Relaxed structures: R-3 CaSnF6(01-12) on 4H SiC(0001)B

2 cells of CaSnF6(01-12) on 8 of SiC(0001)B, with [01-1-1] along [11-20]; the film is strained by +4.4% and +2.9% in the plane and +0.3% along its normal. The learned potential PET-MAD placed the film on the substrate, for up to three pairs of terminations. DFT then relaxed up to 6 Å on each side of the interface, with the rest of the substrate held and the rest of the film rigid, and the same atoms of each slab alone.

The interface (80 C, 10 Ca, 60 F, 80 Si and 10 Sn atoms), relaxed in r2SCAN+rVV10:
240
Lattice="6.1479 0 0 0 10.6485 0 0 0 57.6" pbc="T T F"
C 1.537 4.431 6.531
C 4.611 9.755 6.531
Si 4.61 0.685 7.643
Si 0.17 3.648 7.646
Si 2.901 3.646 7.642
Si 1.536 6.01 7.643
Si 3.244 8.972 7.646
Si 5.974 8.971 7.642
C 4.608 2.66 8
C 1.535 7.985 8
Si 1.534 0.886 8.22
Si 4.607 6.21 8.22
C 0.013 0.008 8.481
C 3.054 0.009 8.481
C 1.534 2.643 8.482
C 3.087 5.332 8.481
C 6.128 5.334 8.481
C 4.607 7.967 8.482
Si 4.61 2.663 10.168
Si 1.536 7.988 10.168
Si 1.534 2.668 10.355
Si 0.004 5.321 10.356
Si 3.064 5.32 10.356
Si 4.608 7.993 10.355
Si 3.078 10.645 10.356
Si 6.138 10.645 10.356
C 3.091 1.785 10.907
C 6.128 1.784 10.906
C 1.534 4.436 10.943
C 4.608 4.417 10.906
C 0.017 7.11 10.907
C 3.054 7.108 10.906
C 1.534 9.742 10.906
C 4.608 9.761 10.943
Si 0 1.775 12.818
Si 3.074 1.775 12.818
Si 1.537 4.437 12.818
Si 4.611 4.437 12.818
Si 0 7.099 12.818
Si 3.074 7.099 12.818
Si 1.537 9.761 12.818
Si 4.611 9.761 12.818
C 0 0 13.448
C 3.074 0 13.448
C 1.537 2.662 13.448
C 4.611 2.662 13.448
C 0 5.324 13.448
C 3.074 5.324 13.448
C 1.537 7.986 13.448
C 4.611 7.986 13.448
Si 0 0 15.334
Si 3.074 0 15.334
Si 1.537 2.662 15.334
Si 4.611 2.662 15.334
Si 0 5.324 15.334
Si 3.074 5.324 15.334
Si 1.537 7.986 15.334
Si 4.611 7.986 15.334
C 1.537 0.887 15.957
C 4.611 0.887 15.957
C 0 3.549 15.957
C 3.074 3.549 15.957
C 1.537 6.212 15.957
C 4.611 6.212 15.957
C 0 8.874 15.957
C 3.074 8.874 15.957
Si 1.537 0.887 17.849
Si 4.611 0.887 17.849
Si 0 3.549 17.849
Si 3.074 3.549 17.849
Si 1.537 6.212 17.849
Si 4.611 6.212 17.849
Si 0 8.874 17.849
Si 3.074 8.874 17.849
C 0 0 18.48
C 3.074 0 18.48
C 1.537 2.662 18.48
C 4.611 2.662 18.48
C 0 5.324 18.48
C 3.074 5.324 18.48
C 1.537 7.986 18.48
C 4.611 7.986 18.48
Si 0 0 20.365
Si 3.074 0 20.365
Si 1.537 2.662 20.365
Si 4.611 2.662 20.365
Si 0 5.324 20.365
Si 3.074 5.324 20.365
Si 1.537 7.986 20.365
Si 4.611 7.986 20.365
C 0 1.775 20.989
C 3.074 1.775 20.989
C 1.537 4.437 20.989
C 4.611 4.437 20.989
C 0 7.099 20.989
C 3.074 7.099 20.989
C 1.537 9.761 20.989
C 4.611 9.761 20.989
Si 0 1.775 22.881
Si 3.074 1.775 22.881
Si 1.537 4.437 22.881
Si 4.611 4.437 22.881
Si 0 7.099 22.881
Si 3.074 7.099 22.881
Si 1.537 9.761 22.881
Si 4.611 9.761 22.881
C 0 0 23.511
C 3.074 0 23.511
C 1.537 2.662 23.511
C 4.611 2.662 23.511
C 0 5.324 23.511
C 3.074 5.324 23.511
C 1.537 7.986 23.511
C 4.611 7.986 23.511
Si 0 0 25.397
Si 3.074 0 25.397
Si 1.537 2.662 25.397
Si 4.611 2.662 25.397
Si 0 5.324 25.397
Si 3.074 5.324 25.397
Si 1.537 7.986 25.397
Si 4.611 7.986 25.397
C 1.537 0.886 26.039
C 4.61 0.879 26.027
C 0.003 3.549 26.011
C 3.07 3.551 26.011
C 1.537 6.215 26.012
C 4.611 6.211 26.017
C 0.001 8.877 26.015
C 3.073 8.878 26.015
Si 1.536 0.896 27.942
Si 4.606 0.892 27.932
Si 3.074 3.538 27.907
Si 6.146 3.535 27.908
Si 1.538 6.225 27.905
Si 4.613 6.201 27.904
Si 0.014 8.879 27.91
Si 3.059 8.88 27.909
C 4.607 2.662 28.502
C 0.03 5.308 28.527
C 3.047 5.311 28.532
C 1.539 7.997 28.528
C 4.609 8.018 28.505
C 1.538 2.683 28.57
C 3.075 10.631 28.599
C 6.139 10.635 28.584
Si 4.616 7.679 30.324
Si 4.606 2.676 30.412
Si 3.311 5.447 30.387
Si 5.928 5.442 30.384
Si 1.538 7.953 30.437
Si 0.121 0.132 30.462
Si 2.928 0.131 30.486
Si 1.536 2.499 30.469
F 4.623 9.984 30.929
C 6.116 1.816 31.025
F 1.521 4.26 30.976
C 4.618 4.414 30.982
C 0.01 7.109 30.979
C 3.074 7.11 31.012
C 3.099 1.81 31.059
C 1.512 9.717 31.139
F 2.997 4.904 33.336
F 0.273 5.528 33.269
Sn 1.454 9.5 33.402
F 3.32 10.288 33.379
Ca 4.434 6.779 33.465
F 0.322 0.483 33.586
Ca 4.471 1.488 33.558
F 5.877 8.501 33.666
F 2.428 7.792 33.785
Sn 1.347 4.079 33.935
F 2.408 2.49 34.274
F 5.815 3.166 34.27
F 1.597 9.757 35.375
F 1.513 4.971 35.637
F 4.596 0.786 35.731
F 4.642 6.108 35.692
F 0.356 2.352 37.028
F 3.713 2.956 37.105
F 0.36 7.649 37.066
F 3.716 8.266 37.118
Sn 4.844 1.389 37.579
Ca 1.768 4.053 37.579
Sn 4.844 6.713 37.579
Ca 1.768 9.377 37.579
F 3.175 0.463 38.135
F 5.954 5.155 38.107
F 3.175 5.787 38.135
F 5.954 10.479 38.107
F 5.15 2.146 39.381
F 5.15 7.471 39.381
F 2.167 3.293 39.649
F 2.167 8.617 39.649
F 1.359 0.286 40.925
F 4.139 4.979 40.897
F 1.359 5.61 40.925
F 4.139 10.303 40.897
Ca 5.54 1.391 41.453
Sn 2.469 4.051 41.453
Ca 5.54 6.715 41.453
Sn 2.469 9.375 41.453
F 3.579 2.493 41.981
F 0.8 3.125 42.008
F 3.579 7.817 41.981
F 0.8 8.449 42.008
F 2.774 4.808 43.255
F 2.774 10.133 43.255
F 5.94 0.631 43.523
F 5.94 5.955 43.523
F 1.763 2.316 44.77
F 5.132 2.948 44.799
F 1.763 7.641 44.77
F 5.132 8.272 44.799
Sn 0.094 1.389 45.326
Ca 3.165 4.053 45.326
Sn 0.094 6.713 45.326
Ca 3.165 9.377 45.326
F 1.232 5.178 45.84
F 1.232 10.502 45.84
F 4.584 0.445 45.87
F 4.584 5.77 45.87
F 0.321 2.132 47.14
F 0.321 7.457 47.14
F 3.443 3.32 47.451
F 3.443 8.644 47.451
F 5.249 4.983 48.738
F 5.249 10.307 48.738
F 2.335 0.096 48.764
F 2.335 5.42 48.764
Ca 0.516 1.329 49.173
Ca 0.516 6.653 49.173
Sn 3.611 3.982 49.316
Sn 3.611 9.306 49.316
F 4.829 2.464 49.739
F 4.829 7.788 49.739
F 2.008 2.886 49.787
F 2.008 8.21 49.787
F 3.764 4.78 51.051
F 3.764 10.104 51.051

The strained slab of R-3 CaSnF6(01-12) alone (10 Ca, 60 F and 10 Sn atoms), relaxed in r2SCAN+rVV10:
80
Lattice="6.1479 0 0 0 10.6485 0 0 0 33.6" pbc="T T F"
F 1.194 3.411 7.195
F 1.194 8.735 7.195
F 0.125 0.358 8.544
F 2.94 5.252 8.492
F 0.125 5.682 8.544
F 2.94 10.576 8.492
Sn 1.333 4.158 8.946
Sn 1.333 9.482 8.946
Ca 4.424 1.486 9.078
Ca 4.424 6.81 9.078
F 2.599 2.711 9.486
F 5.846 3.153 9.504
F 2.599 8.035 9.486
F 5.846 8.477 9.504
F 1.499 4.804 10.813
F 1.499 10.128 10.813
F 4.619 0.675 11.114
F 4.619 6 11.114
F 0.347 2.354 12.391
F 3.706 2.944 12.424
F 0.347 7.679 12.391
F 3.706 8.268 12.424
Sn 4.842 1.408 12.928
Ca 1.765 4.072 12.929
Sn 4.842 6.732 12.928
Ca 1.765 9.397 12.929
F 3.173 0.482 13.484
F 5.951 5.174 13.457
F 3.173 5.806 13.484
F 5.951 10.498 13.457
F 5.147 2.165 14.731
F 5.147 7.49 14.731
F 2.165 3.312 14.999
F 2.165 8.636 14.999
F 4.136 4.998 16.246
F 4.136 10.322 16.246
F 1.357 0.305 16.274
F 1.357 5.629 16.274
Ca 5.538 1.41 16.802
Sn 2.466 4.07 16.802
Ca 5.538 6.734 16.802
Sn 2.466 9.394 16.802
F 3.576 2.512 17.33
F 3.576 7.836 17.33
F 0.797 3.144 17.358
F 0.797 8.468 17.358
F 2.772 4.828 18.604
F 2.772 10.152 18.604
F 5.937 0.65 18.872
F 5.937 5.974 18.872
F 1.761 2.335 20.12
F 5.129 2.967 20.148
F 1.761 7.66 20.12
F 5.129 8.291 20.148
Sn 0.091 1.408 20.676
Ca 3.163 4.072 20.676
Sn 0.091 6.732 20.676
Ca 3.163 9.397 20.676
F 4.581 0.464 21.219
F 1.23 5.197 21.19
F 4.581 5.789 21.219
F 1.23 10.521 21.19
F 0.318 2.151 22.489
F 0.318 7.476 22.489
F 3.441 3.339 22.8
F 3.441 8.663 22.8
F 2.332 0.115 24.114
F 5.246 5.002 24.088
F 2.332 5.44 24.114
F 5.246 10.327 24.088
Ca 0.513 1.348 24.523
Ca 0.513 6.672 24.523
Sn 3.609 4.001 24.666
Sn 3.609 9.325 24.666
F 4.826 2.483 25.089
F 2.005 2.905 25.136
F 4.826 7.807 25.089
F 2.005 8.229 25.136
F 3.762 4.799 26.4
F 3.762 10.123 26.4

The interface (80 C, 10 Ca, 60 F, 80 Si and 10 Sn atoms), relaxed in r2SCAN+rVV10:
240
Lattice="6.1479 0 0 0 10.6485 0 0 0 57.6" pbc="T T F"
Si 1.573 0.908 6.512
Si 4.57 0.908 6.514
Si 3.072 3.503 6.511
Si 1.496 6.232 6.514
Si 4.647 6.232 6.512
Si 6.146 8.827 6.511
C 3.072 0.026 6.796
C 1.562 2.645 6.802
C 4.585 2.647 6.797
C 3.072 5.322 6.761
C 6.146 5.35 6.796
C 1.511 7.971 6.797
C 4.636 7.969 6.802
C 6.146 10.647 6.761
Si 1.53 2.666 8.683
Si 4.617 2.666 8.681
Si 6.146 5.317 8.681
Si 1.543 7.99 8.681
Si 4.604 7.99 8.683
Si 3.072 10.641 8.681
Si 6.146 0 8.774
Si 3.072 5.325 8.774
C 3.073 1.774 9.333
C 6.147 1.779 9.315
C 1.532 4.435 9.314
C 4.613 4.434 9.314
C 3.073 7.103 9.315
C 6.147 7.099 9.333
C 1.539 9.759 9.314
C 4.606 9.759 9.314
Si 0 1.775 11.219
Si 3.074 1.775 11.219
Si 1.537 4.437 11.219
Si 4.611 4.437 11.219
Si 0 7.099 11.219
Si 3.074 7.099 11.219
Si 1.537 9.761 11.219
Si 4.611 9.761 11.219
C 0 0 11.85
C 3.074 0 11.85
C 1.537 2.662 11.85
C 4.611 2.662 11.85
C 0 5.324 11.85
C 3.074 5.324 11.85
C 1.537 7.986 11.85
C 4.611 7.986 11.85
Si 0 0 13.736
Si 3.074 0 13.736
Si 1.537 2.662 13.736
Si 4.611 2.662 13.736
Si 0 5.324 13.736
Si 3.074 5.324 13.736
Si 1.537 7.986 13.736
Si 4.611 7.986 13.736
C 1.537 0.887 14.359
C 4.611 0.887 14.359
C 0 3.549 14.359
C 3.074 3.549 14.359
C 1.537 6.212 14.359
C 4.611 6.212 14.359
C 0 8.874 14.359
C 3.074 8.874 14.359
Si 1.537 0.887 16.251
Si 4.611 0.887 16.251
Si 0 3.549 16.251
Si 3.074 3.549 16.251
Si 1.537 6.212 16.251
Si 4.611 6.212 16.251
Si 0 8.874 16.251
Si 3.074 8.874 16.251
C 0 0 16.881
C 3.074 0 16.881
C 1.537 2.662 16.881
C 4.611 2.662 16.881
C 0 5.324 16.881
C 3.074 5.324 16.881
C 1.537 7.986 16.881
C 4.611 7.986 16.881
Si 0 0 18.767
Si 3.074 0 18.767
Si 1.537 2.662 18.767
Si 4.611 2.662 18.767
Si 0 5.324 18.767
Si 3.074 5.324 18.767
Si 1.537 7.986 18.767
Si 4.611 7.986 18.767
C 0 1.775 19.39
C 3.074 1.775 19.39
C 1.537 4.437 19.39
C 4.611 4.437 19.39
C 0 7.099 19.39
C 3.074 7.099 19.39
C 1.537 9.761 19.39
C 4.611 9.761 19.39
Si 0 1.775 21.282
Si 3.074 1.775 21.282
Si 1.537 4.437 21.282
Si 4.611 4.437 21.282
Si 0 7.099 21.282
Si 3.074 7.099 21.282
Si 1.537 9.761 21.282
Si 4.611 9.761 21.282
C 0 0 21.913
C 3.074 0 21.913
C 1.537 2.662 21.913
C 4.611 2.662 21.913
C 0 5.324 21.913
C 3.074 5.324 21.913
C 1.537 7.986 21.913
C 4.611 7.986 21.913
Si 0 0 23.798
Si 3.074 0 23.798
Si 1.537 2.662 23.798
Si 4.611 2.662 23.798
Si 0 5.324 23.798
Si 3.074 5.324 23.798
Si 1.537 7.986 23.798
Si 4.611 7.986 23.798
C 1.537 0.887 24.422
C 4.611 0.887 24.422
C 0 3.549 24.422
C 3.074 3.549 24.422
C 1.537 6.212 24.422
C 4.611 6.212 24.422
C 0 8.874 24.422
C 3.074 8.874 24.422
Si 1.555 0.876 26.334
Si 4.598 0.876 26.333
Si 0.002 3.569 26.331
Si 3.076 3.552 26.295
Si 1.524 6.202 26.332
Si 4.627 6.202 26.332
Si 0.002 8.869 26.296
Si 3.076 8.887 26.332
C 1.543 2.662 26.896
C 4.611 2.662 26.895
C 3.076 5.316 26.896
C 1.532 7.99 26.898
C 4.62 7.99 26.9
C 0.003 10.642 26.905
C 0.002 5.323 27.078
C 3.077 10.645 27.084
Si 0.004 0.042 28.777
Si 1.506 2.644 28.766
Si 4.65 2.646 28.764
Si 3.077 5.387 28.767
Si 1.6 7.943 28.766
Si 4.555 7.944 28.768
Si 3.078 0.001 29.137
Si 0.004 5.317 29.136
C 0.004 1.778 29.279
C 3.078 7.095 29.319
C 3.079 1.893 29.512
C 1.647 4.377 29.506
C 4.509 4.378 29.503
C 0.004 7.209 29.501
C 1.441 9.694 29.524
C 4.717 9.694 29.529
Si 3.079 3.552 30.446
Si 0.009 8.845 30.419
F 3.1 3.596 32.058
F 0.021 8.752 32.096
F 1.85 1.146 33.123
F 5.123 6.211 33.127
F 1.748 6.676 33.114
F 5.119 0.639 33.277
Sn 0.159 2.366 33.498
Ca 3.238 4.981 33.877
Sn 0.172 7.563 33.861
Ca 3.253 10.351 33.878
F 1.317 4.012 34.193
F 4.653 3.373 34.315
F 4.701 8.577 34.303
F 1.385 9.033 34.353
F 0.487 1.801 35.439
F 0.437 6.825 35.643
F 3.65 0.706 35.779
F 3.684 6.071 35.769
F 2.774 3.781 37.027
F 2.777 9.085 37.031
F 5.549 9.629 37.008
F 5.571 4.345 37.056
Ca 0.846 2.629 37.569
Sn 3.922 5.293 37.569
Ca 0.846 7.953 37.569
Sn 3.922 10.617 37.569
F 2.253 0.895 38.125
F 5.032 1.527 38.097
F 2.253 6.22 38.125
F 5.032 6.851 38.097
F 4.228 4.536 39.372
F 4.228 9.86 39.372
F 1.246 3.389 39.639
F 1.246 8.713 39.639
F 0.437 1.072 40.915
F 3.217 1.703 40.887
F 0.437 6.396 40.915
F 3.217 7.028 40.887
Sn 1.547 2.631 41.443
Ca 4.619 5.291 41.443
Sn 1.547 7.955 41.443
Ca 4.619 10.615 41.443
F 6.026 3.557 41.998
F 2.657 4.189 41.971
F 6.026 8.882 41.998
F 2.657 9.513 41.971
F 1.852 1.873 43.245
F 1.852 7.198 43.245
F 5.018 0.727 43.513
F 5.018 6.051 43.513
F 4.21 3.734 44.789
F 0.842 4.366 44.761
F 4.21 9.058 44.789
F 0.842 9.69 44.761
Ca 2.243 2.629 45.316
Sn 5.32 5.293 45.316
Ca 2.243 7.953 45.316
Sn 5.32 10.617 45.316
F 0.31 1.504 45.831
F 0.31 6.828 45.831
F 3.662 0.912 45.86
F 3.662 6.237 45.86
F 5.547 4.55 47.13
F 5.547 9.874 47.13
F 2.521 3.362 47.441
F 2.521 8.686 47.441
F 4.327 1.699 48.728
F 4.327 7.023 48.728
F 1.413 1.262 48.755
F 1.413 6.586 48.755
Ca 5.742 0.029 49.163
Ca 5.742 5.353 49.163
Sn 2.689 2.7 49.306
Sn 2.689 8.024 49.306
F 3.907 4.218 49.729
F 3.907 9.543 49.729
F 1.086 3.796 49.777
F 1.086 9.12 49.777
F 2.843 1.902 51.041
F 2.843 7.227 51.041

The interface (80 C, 10 Ca, 60 F, 80 Si and 10 Sn atoms), relaxed in r2SCAN+rVV10:
240
Lattice="6.1479 0 0 0 10.6485 0 0 0 60.48" pbc="T T F"
Si 4.613 2.718 7.846
Si 3.12 5.3 7.847
Si 6.101 5.298 7.849
Si 1.539 8.043 7.846
Si 0.047 10.624 7.847
Si 3.027 10.623 7.849
C 1.537 0.869 8.099
C 4.61 0.888 8.07
C 3.093 3.561 8.1
C 6.135 3.558 8.098
C 1.536 6.212 8.07
C 4.611 6.193 8.099
C 0.019 8.886 8.1
C 3.061 8.883 8.098
Si 1.537 0.919 9.962
Si 0.029 3.534 9.96
Si 3.049 3.534 9.961
Si 4.611 6.243 9.962
Si 3.103 8.858 9.96
Si 6.122 8.859 9.961
Si 4.612 0.889 10.073
Si 1.538 6.213 10.073
C 1.538 2.662 10.628
C 4.612 2.668 10.609
C 3.079 5.322 10.608
C 6.144 5.322 10.608
C 1.538 7.992 10.609
C 4.612 7.987 10.628
C 0.005 10.646 10.608
C 3.07 10.646 10.608
Si 0 0 12.509
Si 3.074 0 12.509
Si 1.537 2.662 12.509
Si 4.611 2.662 12.509
Si 0 5.324 12.509
Si 3.074 5.324 12.509
Si 1.537 7.986 12.509
Si 4.611 7.986 12.509
C 0 1.775 13.132
C 3.074 1.775 13.132
C 1.537 4.437 13.132
C 4.611 4.437 13.132
C 0 7.099 13.132
C 3.074 7.099 13.132
C 1.537 9.761 13.132
C 4.611 9.761 13.132
Si 0 1.775 15.024
Si 3.074 1.775 15.024
Si 1.537 4.437 15.024
Si 4.611 4.437 15.024
Si 0 7.099 15.024
Si 3.074 7.099 15.024
Si 1.537 9.761 15.024
Si 4.611 9.761 15.024
C 0 0 15.655
C 3.074 0 15.655
C 1.537 2.662 15.655
C 4.611 2.662 15.655
C 0 5.324 15.655
C 3.074 5.324 15.655
C 1.537 7.986 15.655
C 4.611 7.986 15.655
Si 0 0 17.54
Si 3.074 0 17.54
Si 1.537 2.662 17.54
Si 4.611 2.662 17.54
Si 0 5.324 17.54
Si 3.074 5.324 17.54
Si 1.537 7.986 17.54
Si 4.611 7.986 17.54
C 1.537 0.887 18.163
C 4.611 0.887 18.163
C 0 3.549 18.163
C 3.074 3.549 18.163
C 1.537 6.212 18.163
C 4.611 6.212 18.163
C 0 8.874 18.163
C 3.074 8.874 18.163
Si 1.537 0.887 20.055
Si 4.611 0.887 20.055
Si 0 3.549 20.055
Si 3.074 3.549 20.055
Si 1.537 6.212 20.055
Si 4.611 6.212 20.055
Si 0 8.874 20.055
Si 3.074 8.874 20.055
C 0 0 20.686
C 3.074 0 20.686
C 1.537 2.662 20.686
C 4.611 2.662 20.686
C 0 5.324 20.686
C 3.074 5.324 20.686
C 1.537 7.986 20.686
C 4.611 7.986 20.686
Si 0 0 22.572
Si 3.074 0 22.572
Si 1.537 2.662 22.572
Si 4.611 2.662 22.572
Si 0 5.324 22.572
Si 3.074 5.324 22.572
Si 1.537 7.986 22.572
Si 4.611 7.986 22.572
C 0 1.775 23.195
C 3.074 1.775 23.195
C 1.537 4.437 23.195
C 4.611 4.437 23.195
C 0 7.099 23.195
C 3.074 7.099 23.195
C 1.537 9.761 23.195
C 4.611 9.761 23.195
Si 0 1.775 25.087
Si 3.074 1.775 25.087
Si 1.537 4.437 25.087
Si 4.611 4.437 25.087
Si 0 7.099 25.087
Si 3.074 7.099 25.087
Si 1.537 9.761 25.087
Si 4.611 9.761 25.087
C 0 0 25.717
C 3.074 0 25.717
C 1.537 2.662 25.717
C 4.611 2.662 25.717
C 0 5.324 25.717
C 3.074 5.324 25.717
C 1.537 7.986 25.717
C 4.611 7.986 25.717
Si 1.536 2.647 27.591
Si 4.61 2.636 27.626
Si 0.01 5.322 27.624
Si 3.062 5.322 27.624
Si 1.536 7.966 27.621
Si 4.61 7.979 27.579
Si 3.083 10.642 27.62
Si 6.136 10.642 27.62
C 1.536 0.868 28.178
C 3.079 3.541 28.186
C 6.14 3.541 28.186
C 4.61 6.199 28.184
C 3.076 8.862 28.179
C 6.144 8.861 28.178
C 1.536 6.199 28.347
C 4.609 0.872 28.355
Si 1.535 0.956 30.048
Si 3.159 8.801 30.047
Si 6.059 8.801 30.045
Si 0.095 3.474 30.069
Si 2.977 3.473 30.068
Si 4.609 6.302 30.063
Si 4.609 0.844 30.388
Si 1.535 6.206 30.378
C 1.536 2.627 30.668
C 4.609 7.971 30.71
C 4.61 2.737 30.768
C 3.162 5.254 30.757
C 6.056 5.255 30.756
C 1.535 8.074 30.758
C 0.097 10.565 30.788
C 2.972 10.564 30.791
Si 1.532 9.718 31.624
Si 4.61 4.424 31.677
F 1.5 9.458 33.332
F 1.395 3.941 33.429
F 3.211 0.585 34.632
F 0.42 1.026 34.675
F 3.228 5.826 34.657
F 0.457 6.348 34.687
Ca 4.695 2.222 35.115
Sn 1.593 4.773 35.125
Ca 4.705 7.421 35.059
Sn 1.625 10.23 35.219
F 2.856 8.717 35.568
F 0.025 9.12 35.558
F 2.829 3.297 35.712
F 6.081 3.829 35.744
F 1.788 5.431 36.982
F 1.787 0.2 37.058
F 4.941 1.174 37.116
F 4.93 6.53 37.116
F 0.669 8.092 38.441
F 0.685 2.741 38.461
F 4.039 3.346 38.508
F 4.03 8.674 38.505
Sn 5.171 1.796 38.985
Ca 2.095 4.461 38.985
Sn 5.171 7.12 38.985
Ca 2.095 9.785 38.985
F 0.133 0.238 39.513
F 3.502 0.87 39.541
F 0.133 5.563 39.513
F 3.502 6.194 39.541
F 5.477 2.554 40.787
F 5.477 7.878 40.787
F 2.495 3.7 41.055
F 2.495 9.025 41.055
F 4.466 0.062 42.303
F 1.686 0.693 42.331
F 4.466 5.386 42.303
F 1.686 6.018 42.331
Ca 5.868 1.799 42.859
Sn 2.796 4.458 42.858
Ca 5.868 7.123 42.859
Sn 2.796 9.783 42.858
F 3.906 2.901 43.387
F 1.127 3.532 43.414
F 3.906 8.225 43.387
F 1.127 8.856 43.414
F 3.101 5.216 44.661
F 3.101 10.54 44.661
F 0.119 1.038 44.929
F 0.119 6.362 44.929
F 2.091 2.724 46.176
F 5.459 3.355 46.204
F 2.091 8.048 46.176
F 5.459 8.68 46.204
Sn 0.421 1.796 46.732
Ca 3.492 4.461 46.732
Sn 0.421 7.12 46.732
Ca 3.492 9.785 46.732
F 1.559 0.261 47.246
F 1.559 5.585 47.246
F 4.911 0.853 47.276
F 4.911 6.177 47.276
F 0.648 2.54 48.546
F 0.648 7.864 48.546
F 3.77 3.727 48.856
F 3.77 9.052 48.856
F 5.576 0.066 50.144
F 5.576 5.391 50.144
F 2.662 0.504 50.17
F 2.662 5.828 50.17
Ca 0.843 1.736 50.579
Ca 0.843 7.06 50.579
Sn 3.938 4.389 50.722
Sn 3.938 9.713 50.722
F 5.156 2.871 51.145
F 5.156 8.195 51.145
F 2.335 3.293 51.193
F 2.335 8.618 51.193
F 4.092 5.187 52.456
F 4.092 10.511 52.456
